Relaxed structures from a DFT study of interstitial O in amorphous In-Ga-Zn oxide (In:Ga:Zn = 1:1:2)

They can include metastable forms and reference structures, such as a clean host or a free molecule. Learned potentials proposed many of the starting structures, and made any amorphous part.

A periodic cell (Ga18In18O91Zn36), relaxed in r2SCAN:
163
Lattice="12.9094 0 0 0 12.9094 0 0 0 12.9094" pbc="T T T"
Ga 9.543 0.185 0.038
O 6.152 6.058 0.074
O 7.528 8.963 0.053
Ga 7.646 2.742 0.183
O 4.377 3.594 0.305
O 6.535 1.322 0.389
O 2.82 10.403 0.37
O 2.675 7.197 0.547
Ga 9.143 8.222 0.478
Zn 3.924 11.92 0.503
O 0.37 4.824 0.557
In 11.142 5.576 0.697
Ga 3.622 8.793 0.655
O 0.859 0.162 0.81
O 5.849 11.67 0.802
Ga 12.066 8.914 0.93
O 3.642 0.809 1.248
Zn 7.55 5.77 1.264
O 9.28 6.613 1.308
O 10.293 9.345 1.322
Zn 12.376 11.863 1.272
Zn 6.377 9.892 1.368
In 0.956 6.712 1.601
O 9.114 12.315 1.611
O 10.957 3.711 1.692
O 7.682 3.817 1.727
Zn 5.321 1.489 1.977
In 3.259 4.075 2.01
O 4.869 8.836 1.981
Ga 1.972 0.863 2.057
O 0.507 8.707 2.125
Zn 7.246 12.376 2.073
O 1.673 2.666 2.234
In 0.019 3.92 2.527
O 12.018 6.21 2.592
Zn 9.422 3.907 2.744
O 1.782 5.3 2.948
O 7.435 10.488 2.915
In 9.556 10.562 2.945
O 4.499 5.512 3.019
O 11.853 11.042 2.979
O 4.64 2.899 3.133
Zn 6.155 4.425 3.104
O 7.032 6.337 3.094
O 6.596 0.808 3.26
In 5.197 7.408 3.434
Zn 8.717 7.078 3.599
O 2.066 12.854 3.624
O 12.102 1.172 3.812
Zn 0.075 9.47 3.812
O 9.541 5.4 4.198
O 9.474 8.704 4.239
O 9.145 2.634 4.28
Ga 11.557 12.365 4.272
Ga 7.532 1.75 4.476
Zn 2.984 5.605 4.455
O 9.789 12.011 4.469
O 12.365 4.185 4.566
In 11.621 6.195 4.636
Zn 6.474 10.277 4.583
Zn 2.976 11.496 4.662
Zn 0.966 0.906 4.791
O 6.602 3.434 4.839
O 1.568 10.133 4.825
O 4.917 11.442 4.911
In 11.17 2.605 4.978
Ga 4.665 2.941 5.003
O 3.458 7.342 5.044
O 6.018 8.46 4.99
O 12.801 7.963 5.221
Zn 8.326 4.322 5.298
O 3.348 4.086 5.511
Zn 1.851 8.303 5.615
Ga 5.532 0.009 5.81
O 7.318 0.588 5.89
O 12.493 12.284 5.86
O 4.525 1.488 6.026
Ga 9.005 8.961 6.024
O 7.844 10.444 6.113
Zn 8.791 12.225 6.068
O 1.13 1.957 6.272
Zn 0.845 10.923 6.48
In 4.803 8.058 6.609
Zn 2.03 3.543 6.739
O 11.075 6.311 6.68
O 2.564 11.969 6.721
O 8.295 7.448 6.832
O 10.724 2.066 6.858
O 3.031 9.246 7.04
O 8.879 4.326 7.12
O 10.485 9.332 7.096
Zn 11.552 0.352 7.307
Ga 9.43 6.08 7.396
Zn 1.837 0.706 7.539
In 12.075 8.008 7.475
Ga 3.889 10.938 7.566
O 5.382 12.215 7.581
O 9.773 12.541 7.69
O 5.743 6.6 7.816
O 1.07 7.223 7.84
Zn 6.873 10.824 7.806
O 5.381 9.635 7.958
Ga 9.857 3.091 8.092
O 0.295 10.102 8.177
O 3.221 4.961 8.305
Zn 10.178 10.636 8.401
O 0.081 0.59 8.586
Zn 5.16 0.976 8.594
O 1.234 3.552 8.552
Zn 7.352 7.369 8.627
Zn 1.326 5.543 8.775
In 1.924 8.891 8.848
O 3.127 0.934 9.018
Ga 4.491 6.024 8.973
O 5.235 2.842 9.117
O 8.284 10.839 9.075
Zn 12.737 2.447 9.228
O 11.169 3.699 9.21
O 8.928 6.237 9.176
O 3.652 7.682 9.444
O 3.297 10.822 9.417
Zn 12.877 11.708 9.374
In 8.765 0.018 9.537
O 8.948 2.231 9.52
In 3.21 3.177 9.505
O 11.668 7.292 9.579
O 6.739 0.657 9.898
O 10.995 11.576 9.867
Zn 6.959 2.641 9.966
In 4.896 9.381 10.055
O 6.824 8.277 10.232
Ga 2.906 12.491 10.275
Ga 10.251 6.493 10.38
O 4.453 5.426 10.768
O 1.263 5.753 10.777
O 1.481 8.681 10.92
O 1.195 12.106 10.925
Zn 0.009 7.349 11.039
In 7.892 10.053 10.987
O 5.997 10.85 10.956
In 10.441 3.112 11.115
O 9.898 9.312 11.07
O 12.455 2.438 11.289
O 2.349 2.79 11.339
In 2.928 6.935 11.374
O 4.067 0.107 11.617
O 6.96 3.667 11.631
O 9.747 7.942 11.618
Zn 11.135 10.926 11.613
O 8.526 12.212 11.607
O 10.364 5.157 11.669
Zn 0.905 3.991 11.813
In 6.261 12.719 11.803
O 4.489 8.408 11.94
Zn 0.104 0.744 12.034
Zn 6.308 7.621 11.991
Zn 1.407 10.371 11.972
Ga 5.435 4.623 12.108
Zn 3.571 1.886 12.471
O 9.281 2.027 12.543
O 11.293 12.677 12.63
O 12.539 10.333 12.793
O 12.23 7.339 12.884

A periodic cell (Ga18In18O91Zn36), relaxed in HSE06:
163
Lattice="12.9094 0 0 0 12.9094 0 0 0 12.9094" pbc="T T T"
Ga 9.536 0.188 0.027
O 6.182 6.063 0.068
O 7.534 8.965 0.051
Ga 7.645 2.744 0.173
O 4.368 3.621 0.313
O 6.529 1.33 0.365
O 2.82 10.411 0.382
O 2.657 7.221 0.536
Ga 9.144 8.22 0.473
Zn 3.928 11.932 0.501
O 0.372 4.833 0.557
In 11.151 5.575 0.698
Ga 3.617 8.803 0.659
O 0.834 0.185 0.832
O 5.852 11.676 0.796
Ga 12.058 8.908 0.934
O 3.632 0.825 1.242
Zn 7.567 5.77 1.268
O 9.294 6.61 1.286
O 10.288 9.333 1.332
Zn 12.366 11.862 1.272
Zn 6.375 9.895 1.366
In 0.957 6.708 1.595
O 9.117 12.306 1.594
O 10.97 3.724 1.699
O 7.688 3.816 1.716
Zn 5.318 1.497 1.967
In 3.264 4.072 2.023
O 4.871 8.822 1.976
Ga 1.968 0.878 2.058
O 0.493 8.687 2.126
Zn 7.252 12.373 2.071
O 1.67 2.68 2.24
In 0.026 3.94 2.525
O 12.034 6.19 2.602
Zn 9.426 3.905 2.741
O 1.796 5.306 2.936
O 7.436 10.488 2.912
In 9.546 10.555 2.94
O 4.503 5.52 3.021
O 11.844 11.031 2.982
O 4.643 2.909 3.138
Zn 6.159 4.431 3.107
O 7.03 6.343 3.091
O 6.619 0.835 3.227
In 5.199 7.408 3.432
Zn 8.713 7.071 3.624
O 2.074 12.863 3.617
O 12.073 1.148 3.825
Zn 0.079 9.455 3.812
O 9.547 5.4 4.205
O 9.456 8.711 4.247
O 9.144 2.637 4.282
Ga 11.541 12.341 4.276
Ga 7.526 1.757 4.468
Zn 2.998 5.606 4.452
O 9.78 11.986 4.466
O 12.354 4.168 4.559
In 11.632 6.177 4.641
Zn 6.479 10.27 4.587
Zn 2.979 11.496 4.652
Zn 0.935 0.876 4.783
O 6.606 3.438 4.838
O 1.57 10.124 4.822
O 4.927 11.455 4.89
In 11.163 2.594 4.967
Ga 4.671 2.95 5.005
O 5.996 8.458 4.987
O 3.461 7.34 5.052
O 12.802 7.941 5.224
Zn 8.337 4.313 5.311
O 3.356 4.091 5.519
Zn 1.855 8.302 5.616
Ga 5.53 0.006 5.81
O 7.315 0.579 5.862
O 12.48 12.268 5.858
O 4.549 1.496 6.02
Ga 9.016 8.959 6.035
O 7.847 10.433 6.124
Zn 8.787 12.219 6.067
O 1.148 1.927 6.257
Zn 0.853 10.919 6.476
In 4.798 8.062 6.607
Zn 2.01 3.525 6.707
O 11.074 6.311 6.677
O 2.573 11.958 6.716
O 10.723 2.067 6.844
O 8.307 7.443 6.837
O 3.034 9.239 7.05
O 8.892 4.326 7.13
O 10.489 9.317 7.114
Zn 11.545 0.35 7.307
Ga 9.437 6.078 7.404
Zn 1.836 0.69 7.541
In 12.073 7.993 7.478
Ga 3.885 10.934 7.577
O 5.379 12.21 7.573
O 9.759 12.544 7.7
O 5.724 6.619 7.823
Zn 6.866 10.813 7.807
O 1.058 7.225 7.854
O 5.37 9.634 7.962
Ga 9.856 3.073 8.09
O 0.316 10.098 8.172
O 3.231 4.968 8.341
Zn 10.167 10.636 8.412
O 1.248 3.548 8.53
O 0.079 0.584 8.581
Zn 5.156 0.972 8.595
Zn 7.348 7.354 8.633
Zn 1.343 5.543 8.786
In 1.921 8.885 8.846
O 3.127 0.928 9.021
Ga 4.489 6.043 8.994
O 5.227 2.841 9.111
O 8.274 10.848 9.085
Zn 12.752 2.445 9.226
O 11.163 3.667 9.212
O 8.933 6.239 9.181
O 3.307 10.828 9.423
Zn 12.892 11.701 9.376
In 8.74 0.021 9.531
O 8.943 2.218 9.511
In 3.211 3.169 9.483
O 3.646 7.7 9.456
O 11.662 7.286 9.585
O 6.731 0.658 9.904
O 11.021 11.553 9.863
Zn 6.95 2.647 9.963
In 4.894 9.388 10.056
O 6.816 8.287 10.23
Ga 2.912 12.491 10.281
Ga 10.247 6.495 10.39
O 4.479 5.484 10.792
O 1.278 5.767 10.784
O 1.478 8.688 10.912
O 1.207 12.105 10.93
Zn 0.013 7.349 11.039
In 7.878 10.054 10.982
O 5.996 10.851 10.96
In 10.454 3.112 11.114
O 9.866 9.3 11.08
O 12.459 2.444 11.29
O 2.376 2.816 11.322
In 2.927 6.957 11.376
O 4.073 0.112 11.615
O 6.945 3.668 11.632
O 9.751 7.963 11.614
Zn 11.129 10.923 11.613
O 8.526 12.221 11.592
O 10.381 5.151 11.666
Zn 0.92 4.001 11.811
In 6.259 12.718 11.8
O 4.481 8.429 11.942
Zn 0.086 0.744 12.046
Zn 6.293 7.636 11.995
Zn 1.404 10.369 11.982
Ga 5.437 4.641 12.119
Zn 3.584 1.903 12.463
O 9.283 2.033 12.532
O 11.282 12.673 12.627
O 12.53 10.327 12.801
O 12.219 7.337 12.887

A periodic cell (Ga18In18O91Zn36, charge -1, net moment 1 μB), relaxed in r2SCAN:
163
Lattice="12.9094 0 0 0 12.9094 0 0 0 12.9094" pbc="T T T"
Ga 9.537 0.205 0.045
O 6.122 6.058 0.065
O 7.468 8.941 0.138
Ga 7.644 2.771 0.152
O 4.38 3.595 0.298
Ga 9.239 8.339 0.282
O 2.845 10.392 0.345
O 6.53 1.354 0.37
O 0.372 4.865 0.549
O 2.674 7.2 0.541
Zn 3.93 11.919 0.516
Ga 3.65 8.783 0.649
In 11.104 5.61 0.687
O 0.87 0.172 0.825
O 5.852 11.689 0.822
Ga 12.052 8.942 0.953
Zn 7.593 5.867 1.192
O 3.643 0.809 1.258
O 9.306 6.718 1.335
Zn 12.372 11.884 1.281
Zn 6.382 9.9 1.404
O 10.318 9.25 1.495
In 0.953 6.725 1.591
O 9.124 12.312 1.612
O 10.971 3.726 1.676
O 7.689 3.873 1.672
Zn 5.332 1.502 1.959
In 3.265 4.098 1.996
O 4.842 8.868 2.02
Ga 1.975 0.887 2.069
O 0.53 8.714 2.113
Zn 7.26 12.379 2.091
O 1.673 2.692 2.214
In 0.02 3.954 2.514
O 12.033 6.213 2.59
Zn 9.416 3.928 2.69
O 1.793 5.32 2.943
Zn 6.182 4.457 3.039
O 4.515 5.534 3.001
O 7.43 10.524 2.957
In 9.555 10.545 2.973
O 11.883 11.064 2.995
O 4.649 2.918 3.105
O 7.072 6.351 3.067
O 6.597 0.825 3.254
Zn 8.851 7.104 3.392
In 5.253 7.415 3.428
O 2.072 12.904 3.649
O 12.11 1.188 3.821
Zn 0.082 9.485 3.799
O 9.578 5.418 4.149
O 9.14 2.643 4.214
O 9.47 8.704 4.261
Ga 11.57 12.379 4.279
Zn 3.009 5.621 4.438
Ga 7.538 1.765 4.466
O 9.803 12.016 4.479
O 12.375 4.191 4.562
In 11.643 6.209 4.635
Zn 6.474 10.282 4.614
Zn 2.984 11.532 4.663
Zn 0.957 0.957 4.814
O 6.614 3.455 4.799
O 1.58 10.161 4.806
In 11.137 2.636 4.942
O 4.921 11.456 4.92
Ga 4.691 2.957 4.972
O 3.468 7.353 5.044
O 6.027 8.462 5.011
Zn 8.32 4.378 5.206
O 12.822 7.978 5.223
O 3.394 4.112 5.499
Zn 1.867 8.333 5.573
Ga 5.55 0.018 5.819
O 7.338 0.597 5.88
O 12.513 12.296 5.862
O 4.557 1.508 6.007
Ga 8.987 8.929 6.032
O 7.845 10.436 6.144
Zn 8.794 12.214 6.072
O 1.218 1.992 6.293
Zn 0.857 10.924 6.476
In 4.803 8.049 6.615
O 11.087 6.309 6.673
O 2.58 11.966 6.728
O 10.703 2.011 6.799
Zn 2.117 3.576 6.782
O 8.306 7.421 6.865
O 8.93 4.27 7.009
O 3.015 9.232 7.042
O 10.473 9.332 7.099
Zn 11.548 0.332 7.309
Ga 9.438 6.023 7.36
Zn 1.866 0.707 7.545
In 12.041 8.007 7.513
Ga 3.898 10.931 7.569
O 5.397 12.216 7.584
O 9.761 12.531 7.707
O 5.734 6.583 7.819
Zn 6.885 10.798 7.848
O 1.008 7.206 7.92
Ga 9.851 3.044 8.044
O 5.364 9.641 7.952
O 0.3 10.097 8.166
O 3.199 4.963 8.272
Zn 10.189 10.639 8.408
O 0.101 0.561 8.564
Zn 5.151 0.977 8.597
O 1.255 3.535 8.592
Zn 7.375 7.279 8.665
Zn 1.297 5.518 8.8
In 1.916 8.883 8.851
O 3.137 0.932 9.04
Ga 4.467 6.02 8.963
O 5.229 2.858 9.089
O 8.898 6.04 9.12
O 8.306 10.803 9.114
Zn 12.763 2.403 9.217
O 11.183 3.608 9.158
O 3.637 7.676 9.443
O 3.304 10.816 9.423
Zn 12.9 11.69 9.383
In 8.731 0.008 9.541
O 8.927 2.218 9.484
In 3.222 3.194 9.541
O 11.52 7.339 9.625
O 6.71 0.661 9.89
Zn 6.953 2.646 9.942
O 11.036 11.552 9.866
In 4.903 9.377 10.068
O 6.786 8.282 10.186
Ga 2.92 12.48 10.288
Ga 10.141 6.419 10.402
O 4.395 5.375 10.745
O 1.225 5.766 10.787
O 1.446 8.674 10.919
O 1.208 12.101 10.935
Zn 12.848 7.356 11.017
In 7.919 10.005 11.03
O 6.031 10.843 10.955
In 10.466 3.05 11.081
O 12.484 2.412 11.275
O 2.348 2.797 11.363
In 2.903 6.941 11.37
O 4.076 0.104 11.628
O 6.949 3.682 11.596
O 10.49 5.05 11.64
O 9.086 7.37 11.583
Zn 11.093 10.953 11.644
O 8.507 12.29 11.604
O 9.809 9.508 11.709
Zn 0.879 3.995 11.813
In 6.274 12.713 11.813
O 4.501 8.377 11.934
Zn 0.127 0.729 12.037
Zn 6.385 7.622 11.985
Zn 1.394 10.356 11.989
Ga 5.424 4.63 12.092
Zn 3.573 1.881 12.482
O 9.284 2.046 12.545
O 11.295 12.713 12.636
O 12.543 10.367 12.827
O 12.122 7.388 12.852

A periodic cell (Ga18In18O91Zn36, charge -1, net moment 1 μB), relaxed in HSE06:
163
Lattice="12.9094 0 0 0 12.9094 0 0 0 12.9094" pbc="T T T"
Ga 9.534 0.206 0.033
Ga 7.643 2.771 0.143
O 6.146 6.058 0.062
O 7.458 8.929 0.149
O 6.52 1.363 0.345
O 4.367 3.619 0.307
Ga 9.227 8.349 0.297
O 2.841 10.405 0.362
O 2.655 7.222 0.53
Zn 3.936 11.932 0.512
O 0.376 4.873 0.551
In 11.113 5.615 0.688
Ga 3.636 8.795 0.657
O 0.844 0.197 0.842
O 5.857 11.696 0.818
Ga 12.048 8.936 0.956
Zn 7.604 5.862 1.198
O 3.632 0.825 1.251
O 9.316 6.719 1.323
Zn 12.364 11.882 1.276
Zn 6.373 9.905 1.407
O 10.317 9.247 1.505
In 0.958 6.719 1.591
O 9.129 12.309 1.598
O 10.983 3.744 1.677
O 7.698 3.87 1.663
Zn 5.329 1.508 1.95
In 3.271 4.092 2.012
O 4.84 8.851 2.016
Ga 1.97 0.899 2.068
O 0.519 8.691 2.114
Zn 7.269 12.377 2.089
O 1.67 2.703 2.226
In 0.024 3.969 2.51
O 12.048 6.198 2.598
Zn 9.424 3.923 2.691
O 1.807 5.322 2.934
Zn 6.187 4.461 3.043
O 4.52 5.539 3.006
O 7.434 10.525 2.953
In 9.549 10.539 2.971
O 11.883 11.056 2.998
O 4.653 2.925 3.112
O 7.069 6.355 3.066
O 6.626 0.856 3.217
Zn 8.855 7.097 3.395
In 5.255 7.412 3.426
O 2.081 12.907 3.639
O 12.087 1.169 3.837
Zn 0.091 9.473 3.797
O 9.146 2.647 4.224
O 9.584 5.419 4.153
O 9.454 8.708 4.263
Ga 11.561 12.357 4.282
Zn 3.022 5.621 4.438
Ga 7.537 1.772 4.458
O 9.801 11.991 4.477
O 12.362 4.175 4.552
In 11.651 6.191 4.637
Zn 6.479 10.276 4.615
Zn 2.988 11.528 4.652
Zn 0.937 0.929 4.803
O 6.621 3.459 4.798
O 1.586 10.148 4.805
In 11.137 2.622 4.943
O 4.933 11.472 4.892
Ga 4.7 2.966 4.977
O 6 8.463 5.007
O 3.47 7.346 5.061
Zn 8.334 4.371 5.221
O 12.823 7.955 5.221
O 3.401 4.113 5.506
Zn 1.872 8.327 5.58
Ga 5.55 0.014 5.816
O 7.337 0.587 5.85
O 12.501 12.281 5.863
O 4.584 1.516 6.002
Ga 8.998 8.924 6.038
O 7.851 10.425 6.149
Zn 8.792 12.208 6.069
O 1.234 1.962 6.276
Zn 0.866 10.921 6.471
In 4.8 8.052 6.617
O 11.085 6.309 6.667
O 2.59 11.957 6.723
O 10.712 2.02 6.801
Zn 2.097 3.558 6.752
O 8.314 7.42 6.872
O 8.938 4.274 7.023
O 3.024 9.229 7.051
O 10.476 9.315 7.114
Zn 11.541 0.329 7.313
Ga 9.442 6.027 7.365
Zn 1.859 0.69 7.548
In 12.045 7.995 7.506
Ga 3.896 10.928 7.58
O 5.396 12.21 7.572
O 9.746 12.535 7.717
O 5.718 6.601 7.83
Zn 6.881 10.786 7.842
O 1.005 7.21 7.918
Ga 9.847 3.034 8.05
O 5.359 9.638 7.958
O 0.323 10.089 8.158
O 3.208 4.968 8.305
Zn 10.176 10.636 8.418
O 0.097 0.559 8.564
Zn 5.146 0.974 8.594
O 1.262 3.534 8.565
Zn 7.371 7.27 8.673
Zn 1.315 5.522 8.807
In 1.916 8.875 8.846
O 3.136 0.927 9.039
Ga 4.465 6.037 8.984
O 5.218 2.858 9.085
O 8.908 6.048 9.124
O 8.294 10.811 9.122
Zn 12.771 2.407 9.216
O 11.17 3.589 9.172
O 3.319 10.824 9.429
Zn 0.005 11.681 9.383
In 8.703 0.013 9.532
O 8.917 2.208 9.476
In 3.218 3.185 9.516
O 3.634 7.693 9.454
O 11.535 7.32 9.622
O 6.698 0.661 9.89
Zn 6.943 2.652 9.938
O 11.065 11.514 9.858
In 4.906 9.383 10.069
O 6.783 8.284 10.195
Ga 2.927 12.482 10.292
Ga 10.164 6.401 10.395
O 4.418 5.432 10.769
O 1.24 5.779 10.79
O 1.447 8.683 10.909
O 1.222 12.102 10.937
Zn 12.857 7.363 11.022
In 7.909 10.001 11.027
O 6.034 10.839 10.967
In 10.478 3.052 11.092
O 12.488 2.418 11.276
O 2.374 2.824 11.344
In 2.903 6.961 11.372
O 4.083 0.109 11.625
O 6.933 3.681 11.598
O 10.486 5.047 11.647
O 9.126 7.391 11.574
Zn 11.081 10.935 11.643
O 8.502 12.314 11.588
O 9.769 9.509 11.731
Zn 0.897 4.005 11.813
In 6.276 12.711 11.808
O 4.483 8.403 11.937
Zn 0.107 0.724 12.042
Zn 6.347 7.642 12.002
Zn 1.393 10.359 11.998
Ga 5.422 4.643 12.102
Zn 3.586 1.897 12.472
O 9.287 2.053 12.538
O 11.284 12.705 12.627
O 12.54 10.36 12.835
O 12.118 7.386 12.856

A periodic cell (Ga18In18O91Zn36, charge -2), relaxed in r2SCAN:
163
Lattice="12.9094 0 0 0 12.9094 0 0 0 12.9094" pbc="T T T"
O 7.49 8.853 0.116
O 6.014 6.125 0.193
Ga 9.267 8.265 0.196
O 6.093 1.426 0.324
Ga 7.37 2.749 0.255
O 2.732 10.448 0.34
Ga 9.473 0.281 0.356
O 4.227 3.7 0.366
O 9.26 6.462 0.422
Zn 3.884 11.937 0.368
O 0.448 4.802 0.486
In 11.152 5.513 0.453
O 2.642 7.262 0.504
Ga 3.574 8.863 0.64
O 5.785 11.551 0.698
O 0.599 0.132 0.874
Ga 12.058 8.868 0.904
O 10.249 11.607 1.091
O 3.512 0.773 1.189
Zn 7.625 5.883 1.166
Zn 6.383 9.782 1.376
Zn 12.184 11.807 1.404
O 10.91 3.662 1.527
In 0.952 6.664 1.554
O 10.334 8.84 1.591
O 7.561 3.908 1.722
O 8.475 0.574 1.975
Ga 1.857 0.792 2.006
O 4.766 8.926 2.023
Zn 6.946 12.29 2.012
Zn 5.165 1.393 2.108
In 3.189 4.022 2.115
O 0.513 8.643 2.098
O 1.59 2.597 2.292
In 12.86 3.901 2.419
O 11.955 6.104 2.441
Zn 9.369 3.866 2.625
O 7.03 6.535 2.915
In 9.633 10.381 2.876
O 7.506 10.523 2.871
O 1.726 5.297 2.979
O 4.44 5.554 3.006
Zn 6.154 4.556 3.062
O 4.617 2.885 3.163
O 11.82 10.833 3.21
In 5.146 7.441 3.409
O 6.294 0.556 3.472
O 2.061 12.74 3.56
Ga 8.294 0.819 3.843
O 12.078 1.057 3.754
Zn 0.094 9.318 3.845
Zn 8.505 7.04 3.948
O 9.171 2.483 4.113
O 9.419 5.298 4.144
O 9.646 12.207 4.306
Ga 11.504 12.293 4.297
O 9.44 8.659 4.364
O 12.318 4.133 4.465
Zn 2.984 5.622 4.478
In 11.504 6.123 4.475
Zn 6.581 10.248 4.619
Zn 2.997 11.4 4.641
Zn 0.96 0.789 4.711
In 11.174 2.537 4.906
O 6.366 4.02 4.921
O 1.574 10.024 4.873
O 4.948 11.355 4.914
Ga 4.782 3.073 5.031
O 6.101 8.421 4.955
O 3.515 7.332 5.105
Zn 8.202 3.854 5.242
O 12.774 7.806 5.17
Ga 5.767 0.084 5.347
O 3.243 4.011 5.445
O 7.594 0.476 5.594
Zn 1.876 8.224 5.745
O 12.443 12.197 5.859
O 4.772 1.519 5.972
O 0.969 1.847 6.198
Ga 9.036 8.918 6.156
O 7.914 10.413 6.186
Zn 8.911 12.144 6.21
Zn 1.853 3.459 6.54
O 10.977 6.194 6.518
Zn 0.872 10.907 6.481
In 4.919 8.104 6.627
O 2.591 12.004 6.642
O 10.729 1.954 6.769
O 8.28 7.355 6.818
O 8.871 4.078 7.028
O 3.15 9.32 7.022
Ga 9.326 5.867 7.211
O 10.529 9.226 7.224
Zn 11.609 0.319 7.314
In 12.048 7.791 7.365
Ga 4.029 11.034 7.446
O 5.514 12.29 7.405
Zn 1.731 0.65 7.515
O 1.162 7.359 7.696
O 9.933 12.384 7.771
O 5.816 6.672 7.899
O 5.501 9.713 7.935
Zn 6.955 10.995 7.922
Zn 5.024 1.156 7.978
Ga 9.977 2.99 8.069
O 0.333 10.288 8.245
O 3.29 5.062 8.295
O 1.264 3.63 8.379
O 0.054 0.655 8.64
Zn 10.293 10.54 8.556
Zn 1.427 5.646 8.683
Zn 7.516 7.226 8.749
O 11.313 4.017 8.811
In 1.955 9.066 8.81
O 3.101 0.976 8.878
O 5.217 2.815 8.902
Ga 4.52 6.131 9.013
O 9.078 5.998 9.054
Zn 12.766 2.584 9.175
O 8.387 10.825 9.181
In 3.211 3.206 9.349
O 3.37 10.906 9.324
O 11.766 6.985 9.409
O 3.639 7.791 9.415
Zn 12.799 11.793 9.515
O 9.646 2.003 9.611
Ga 10.723 5.512 9.785
In 9.077 12.865 9.8
O 7.061 0.734 9.99
In 4.958 9.418 9.996
Zn 6.62 2.555 10.138
O 10.968 11.508 10.115
Ga 2.958 12.553 10.183
O 6.862 8.217 10.259
O 1.295 5.804 10.681
O 4.444 5.588 10.801
Zn 12.848 7.379 10.931
O 1.399 8.75 10.855
O 6.084 10.872 10.854
O 1.26 12.18 10.938
In 7.943 9.989 11.061
O 12.722 2.515 11.155
O 2.57 2.871 11.252
In 2.878 7.058 11.334
O 4.123 0.123 11.53
In 10.607 2.603 11.482
O 10.711 4.726 11.454
O 9.803 9.229 11.637
O 6.718 3.695 11.658
Zn 1.06 4.026 11.723
In 6.33 12.718 11.758
O 4.466 8.518 11.922
O 8.505 12.147 11.883
Zn 0.112 0.732 11.991
Zn 6.248 7.614 12.012
Zn 1.282 10.419 11.971
Zn 10.726 10.974 11.98
O 11.042 0.592 12.194
Ga 5.279 4.739 12.203
Zn 3.769 1.929 12.443
O 8.942 2.045 12.628
O 12.213 7.338 12.764
O 12.444 10.389 12.845
